Relaxed surfaces of PdAu3Cu (C2/m)

Miller indices refer to the conventional cell with roughly a = 9.8 Å, b = 5.6 Å, c = 12.0 Å, beta = 105.8°. A slab's termination, or an adsorbate's site, needn't be the most stable one. Unless it was free, the lattice is the bulk crystal's, which may come from another functional.

A (001) slab (12 Au, 4 Cu and 4 Pd atoms), relaxed in RPBE:
20
Lattice="5.7385 0 0 -2.8444 4.9839 0 0 0 23.7" pbc="T T F"
Au 1.54 0.789 7.132
Au 4.372 0.794 7.117
Au 2.972 3.256 7.132
Cu 0.083 3.284 7.314
Au 0.074 1.632 9.51
Cu 2.917 1.638 9.524
Pd -1.352 4.117 9.484
Au 1.514 4.111 9.51
Pd 0 0 11.85
Au 2.869 0 11.85
Au -1.422 2.492 11.85
Pd 1.447 2.492 11.85
Au 1.38 0.873 14.19
Pd 4.246 0.867 14.216
Cu -0.023 3.345 14.176
Au 2.82 3.352 14.19
Cu 2.811 1.7 16.386
Au -0.078 1.728 16.568
Au -1.478 4.19 16.583
Au 1.355 4.195 16.568

A (001) slab with H added as an adsorbate (36 Au, 12 Cu, 1 H and 12 Pd atoms), relaxed in RPBE with the first 36 atoms held:
61
Lattice="-8.5828 4.9839 0 -0.0498 -9.9679 0 0 0 23.7" pbc="T T F"
Au -2.816 -6.712 5.882
Au -7.093 -4.195 5.882
Au -4.261 -4.19 5.867
Au -1.355 -4.195 5.882
Au -5.661 -1.728 5.882
Au -7.105 0.794 5.867
Au -4.199 0.789 5.882
Au -1.367 0.794 5.867
Au -8.505 3.256 5.882
Cu -8.549 -1.7 6.064
Cu -2.811 -1.7 6.064
Cu -5.655 3.284 6.064
Pd -1.401 -5.851 8.234
Pd -4.246 -0.867 8.234
Pd -7.09 4.117 8.234
Au -4.274 -5.857 8.26
Au -8.558 -3.352 8.26
Au -2.82 -3.352 8.26
Cu -5.716 -3.345 8.274
Au -7.119 -0.873 8.26
Au -1.38 -0.873 8.26
Cu -8.56 1.638 8.274
Au -5.664 1.632 8.26
Cu -2.822 1.638 8.274
Au -1.472 -7.476 10.6
Au -5.763 -4.984 10.6
Pd -2.894 -4.984 10.6
Au -0.025 -4.984 10.6
Pd -7.186 -2.492 10.6
Au -4.316 -2.492 10.6
Pd -1.447 -2.492 10.6
Pd -5.738 0 10.6
Au -2.869 0 10.6
Pd 0 0 10.6
Au -7.161 2.492 10.6
Pd -4.291 2.492 10.6
Au -2.971 -6.613 12.927
Cu -0.074 -6.619 12.919
Au -7.256 -4.109 12.927
Au -1.515 -4.107 12.931
Au -5.822 -1.628 12.932
Cu -2.925 -1.634 12.902
Au -0.078 -1.633 12.931
Au -4.366 0.879 12.932
Cu -5.765 3.345 12.919
Pd -4.377 -4.1 12.981
Pd -1.503 0.849 12.981
Pd -7.248 0.877 12.979
Cu -5.831 -3.269 15.133
Cu -2.945 1.7 15.133
Cu -0.118 -3.264 15.185
Au -0.109 -8.235 15.31
Au -7.239 -5.758 15.31
Au -4.428 -5.791 15.31
Au -1.531 -5.81 15.31
Au -7.287 -0.781 15.316
Au -4.383 -0.787 15.296
Au -5.828 1.732 15.316
Au -3.006 -3.294 15.351
Au -1.524 -0.741 15.351
H -1.53 -2.444 16.113

A (001) slab with H added as an adsorbate (36 Au, 12 Cu, 1 H and 12 Pd atoms), relaxed in RPBE with the first 36 atoms held:
61
Lattice="-8.5828 4.9839 0 -0.0498 -9.9679 0 0 0 23.7" pbc="T T F"
Au -2.816 -6.712 5.882
Au -7.093 -4.195 5.882
Au -4.261 -4.19 5.867
Au -1.355 -4.195 5.882
Au -5.661 -1.728 5.882
Au -7.105 0.794 5.867
Au -4.199 0.789 5.882
Au -1.367 0.794 5.867
Au -8.505 3.256 5.882
Cu -8.549 -1.7 6.064
Cu -2.811 -1.7 6.064
Cu -5.655 3.284 6.064
Pd -1.401 -5.851 8.234
Pd -4.246 -0.867 8.234
Pd -7.09 4.117 8.234
Au -4.274 -5.857 8.26
Au -8.558 -3.352 8.26
Au -2.82 -3.352 8.26
Cu -5.716 -3.345 8.274
Au -7.119 -0.873 8.26
Au -1.38 -0.873 8.26
Cu -8.56 1.638 8.274
Au -5.664 1.632 8.26
Cu -2.822 1.638 8.274
Au -1.472 -7.476 10.6
Au -5.763 -4.984 10.6
Pd -2.894 -4.984 10.6
Au -0.025 -4.984 10.6
Pd -7.186 -2.492 10.6
Au -4.316 -2.492 10.6
Pd -1.447 -2.492 10.6
Pd -5.738 0 10.6
Au -2.869 0 10.6
Pd 0 0 10.6
Au -7.161 2.492 10.6
Pd -4.291 2.492 10.6
Pd -1.555 -9.092 12.95
Au -2.996 -6.611 12.932
Cu -0.082 -6.61 12.93
Au -7.261 -4.089 12.946
Au -1.534 -4.097 12.925
Au -5.82 -1.623 12.918
Cu -2.934 -1.628 12.927
Au -0.078 -1.623 12.931
Au -4.373 0.858 12.947
Cu -5.775 3.349 12.918
Pd -4.408 -4.105 12.966
Pd -7.251 0.856 12.968
Cu -0.097 -3.28 15.118
Cu -2.965 1.701 15.12
Cu -5.834 -3.234 15.176
Au -0.19 -8.234 15.31
Au -1.548 -5.763 15.301
Au -7.295 -5.747 15.324
Au -4.453 -5.742 15.31
Au -2.965 -3.249 15.311
Au -1.566 -0.779 15.291
Au -5.838 1.775 15.296
Au -7.314 -0.768 15.375
Au -4.372 -0.771 15.417
H -5.881 -1.68 16.139

A (001) slab with H added as an adsorbate (36 Au, 12 Cu, 1 H and 12 Pd atoms), relaxed in RPBE with the first 36 atoms held:
61
Lattice="-8.5828 4.9839 0 -0.0498 -9.9679 0 0 0 23.7" pbc="T T F"
Au -2.816 -6.712 5.882
Au -7.093 -4.195 5.882
Au -4.261 -4.19 5.867
Au -1.355 -4.195 5.882
Au -5.661 -1.728 5.882
Au -7.105 0.794 5.867
Au -4.199 0.789 5.882
Au -1.367 0.794 5.867
Au -8.505 3.256 5.882
Cu -8.549 -1.7 6.064
Cu -2.811 -1.7 6.064
Cu -5.655 3.284 6.064
Pd -1.401 -5.851 8.234
Pd -4.246 -0.867 8.234
Pd -7.09 4.117 8.234
Au -4.274 -5.857 8.26
Au -8.558 -3.352 8.26
Au -2.82 -3.352 8.26
Cu -5.716 -3.345 8.274
Au -7.119 -0.873 8.26
Au -1.38 -0.873 8.26
Cu -8.56 1.638 8.274
Au -5.664 1.632 8.26
Cu -2.822 1.638 8.274
Au -1.472 -7.476 10.6
Au -5.763 -4.984 10.6
Pd -2.894 -4.984 10.6
Au -0.025 -4.984 10.6
Pd -7.186 -2.492 10.6
Au -4.316 -2.492 10.6
Pd -1.447 -2.492 10.6
Pd -5.738 0 10.6
Au -2.869 0 10.6
Pd 0 0 10.6
Au -7.161 2.492 10.6
Pd -4.291 2.492 10.6
Cu -0.085 -6.628 12.878
Au -7.26 -4.108 12.93
Au -1.515 -4.12 12.942
Cu -2.926 -1.645 12.912
Au -0.087 -1.626 12.928
Au -4.372 0.881 12.927
Cu -5.763 3.347 12.912
Au -2.951 -6.605 12.959
Pd -4.386 -4.111 12.952
Au -5.853 -1.621 12.957
Pd -7.243 0.87 12.955
Pd -1.507 0.87 12.954
Cu -5.824 -3.301 15.124
Cu -0.101 -3.234 15.114
Cu -2.959 1.685 15.123
Au -0.154 -8.261 15.282
Au -4.455 -5.766 15.305
Au -2.99 -3.247 15.309
Au -4.39 -0.789 15.315
Au -1.566 -0.787 15.307
Au -5.833 1.739 15.302
Au -7.229 4.196 15.322
Au -1.595 -5.796 15.426
Au -7.27 -0.802 15.365
H -0.123 -5.557 16.4

A (001) slab with H added as an adsorbate (36 Au, 12 Cu, 1 H and 12 Pd atoms), relaxed in RPBE with the first 36 atoms held:
61
Lattice="-8.5828 4.9839 0 -0.0498 -9.9679 0 0 0 23.7" pbc="T T F"
Au -2.816 -6.712 5.882
Au -7.093 -4.195 5.882
Au -4.261 -4.19 5.867
Au -1.355 -4.195 5.882
Au -5.661 -1.728 5.882
Au -7.105 0.794 5.867
Au -4.199 0.789 5.882
Au -1.367 0.794 5.867
Au -8.505 3.256 5.882
Cu -8.549 -1.7 6.064
Cu -2.811 -1.7 6.064
Cu -5.655 3.284 6.064
Pd -1.401 -5.851 8.234
Pd -4.246 -0.867 8.234
Pd -7.09 4.117 8.234
Au -4.274 -5.857 8.26
Au -8.558 -3.352 8.26
Au -2.82 -3.352 8.26
Cu -5.716 -3.345 8.274
Au -7.119 -0.873 8.26
Au -1.38 -0.873 8.26
Cu -8.56 1.638 8.274
Au -5.664 1.632 8.26
Cu -2.822 1.638 8.274
Au -1.472 -7.476 10.6
Au -5.763 -4.984 10.6
Pd -2.894 -4.984 10.6
Au -0.025 -4.984 10.6
Pd -7.186 -2.492 10.6
Au -4.316 -2.492 10.6
Pd -1.447 -2.492 10.6
Pd -5.738 0 10.6
Au -2.869 0 10.6
Pd 0 0 10.6
Au -7.161 2.492 10.6
Pd -4.291 2.492 10.6
Cu -5.813 -6.61 12.916
Cu -0.097 -6.608 12.916
Au -7.269 -4.102 12.933
Pd -4.392 -4.114 12.946
Au -5.828 -1.621 12.933
Cu -2.929 -1.642 12.916
Au -0.107 -1.631 12.929
Au -4.375 0.901 12.929
Pd -1.558 -9.091 12.953
Au -2.937 -6.599 12.97
Au -1.513 -4.147 12.97
Pd -7.248 0.875 12.953
Cu -5.866 -3.258 15.116
Cu -0.104 -3.245 15.128
Cu -2.972 1.699 15.128
Au -0.171 -8.213 15.286
Au -4.516 -5.734 15.293
Au -3.046 -3.204 15.293
Au -7.322 -0.765 15.286
Au -1.587 -0.764 15.309
Au -4.421 -0.745 15.328
Au -5.861 1.757 15.309
Au -7.283 4.209 15.328
Au -1.617 -5.726 15.469
H -1.442 -5.827 17.061

A (001) slab with O added as an adsorbate (36 Au, 12 Cu, 1 O and 12 Pd atoms), relaxed in RPBE with the first 36 atoms held:
61
Lattice="-8.5828 4.9839 0 -0.0498 -9.9679 0 0 0 23.7" pbc="T T F"
Au -2.816 -6.712 5.882
Au -7.093 -4.195 5.882
Au -4.261 -4.19 5.867
Au -1.355 -4.195 5.882
Au -5.661 -1.728 5.882
Au -7.105 0.794 5.867
Au -4.199 0.789 5.882
Au -1.367 0.794 5.867
Au -8.505 3.256 5.882
Cu -8.549 -1.7 6.064
Cu -2.811 -1.7 6.064
Cu -5.655 3.284 6.064
Pd -1.401 -5.851 8.234
Pd -4.246 -0.867 8.234
Pd -7.09 4.117 8.234
Au -4.274 -5.857 8.26
Au -8.558 -3.352 8.26
Au -2.82 -3.352 8.26
Cu -5.716 -3.345 8.274
Au -7.119 -0.873 8.26
Au -1.38 -0.873 8.26
Cu -8.56 1.638 8.274
Au -5.664 1.632 8.26
Cu -2.822 1.638 8.274
Au -1.472 -7.476 10.6
Au -5.763 -4.984 10.6
Pd -2.894 -4.984 10.6
Au -0.025 -4.984 10.6
Pd -7.186 -2.492 10.6
Au -4.316 -2.492 10.6
Pd -1.447 -2.492 10.6
Pd -5.738 0 10.6
Au -2.869 0 10.6
Pd 0 0 10.6
Au -7.161 2.492 10.6
Pd -4.291 2.492 10.6
Au -2.973 -6.606 12.914
Cu -0.07 -6.605 12.914
Au -7.263 -4.112 12.914
Au -5.813 -1.636 12.926
Cu -2.913 -1.641 12.925
Au -4.355 0.876 12.926
Cu -5.775 3.335 12.914
Pd -4.38 -4.1 12.981
Au -1.515 -4.094 12.961
Au -0.089 -1.639 12.961
Pd -7.238 0.871 12.971
Pd -1.504 0.853 12.981
Cu -2.971 -8.255 15.129
Cu -5.83 -3.296 15.129
Au -0.069 -8.217 15.303
Au -4.424 -5.835 15.303
Au -1.53 -5.84 15.281
Au -7.213 -5.745 15.281
Au -7.26 -0.796 15.309
Au -4.379 -0.79 15.273
Cu -8.571 1.645 15.259
Au -5.801 1.717 15.309
Au -3.118 -3.339 15.4
Au -1.539 -0.621 15.4
O -1.327 -2.562 16.365

A (001) slab with O added as an adsorbate (36 Au, 12 Cu, 1 O and 12 Pd atoms), relaxed in RPBE with the first 36 atoms held:
61
Lattice="-8.5828 4.9839 0 -0.0498 -9.9679 0 0 0 23.7" pbc="T T F"
Au -2.816 -6.712 5.882
Au -7.093 -4.195 5.882
Au -4.261 -4.19 5.867
Au -1.355 -4.195 5.882
Au -5.661 -1.728 5.882
Au -7.105 0.794 5.867
Au -4.199 0.789 5.882
Au -1.367 0.794 5.867
Au -8.505 3.256 5.882
Cu -8.549 -1.7 6.064
Cu -2.811 -1.7 6.064
Cu -5.655 3.284 6.064
Pd -1.401 -5.851 8.234
Pd -4.246 -0.867 8.234
Pd -7.09 4.117 8.234
Au -4.274 -5.857 8.26
Au -8.558 -3.352 8.26
Au -2.82 -3.352 8.26
Cu -5.716 -3.345 8.274
Au -7.119 -0.873 8.26
Au -1.38 -0.873 8.26
Cu -8.56 1.638 8.274
Au -5.664 1.632 8.26
Cu -2.822 1.638 8.274
Au -1.472 -7.476 10.6
Au -5.763 -4.984 10.6
Pd -2.894 -4.984 10.6
Au -0.025 -4.984 10.6
Pd -7.186 -2.492 10.6
Au -4.316 -2.492 10.6
Pd -1.447 -2.492 10.6
Pd -5.738 0 10.6
Au -2.869 0 10.6
Pd 0 0 10.6
Au -7.161 2.492 10.6
Pd -4.291 2.492 10.6
Cu -5.834 -6.606 12.93
Au -2.966 -6.608 12.924
Cu -0.08 -6.62 12.907
Pd -4.392 -4.11 12.942
Au -5.834 -1.636 12.925
Cu -2.91 -1.618 12.938
Au -4.374 0.884 12.915
Au -7.261 -4.142 12.95
Au -1.512 -4.087 12.955
Au -0.086 -1.63 12.968
Pd -7.25 0.874 12.964
Pd -1.512 0.851 12.97
Cu -5.838 -3.294 15.125
Cu -2.971 1.715 15.123
Au -0.149 -8.175 15.291
Au -4.413 -5.757 15.291
Au -1.556 -5.752 15.316
Cu -0.055 -3.376 15.269
Au -3.055 -3.225 15.282
Au -7.291 -0.78 15.296
Au -4.442 -0.775 15.301
Au -5.784 1.756 15.281
Au -1.665 -0.626 15.449
Au -7.194 -5.648 15.46
O -0.138 -1.871 16.405
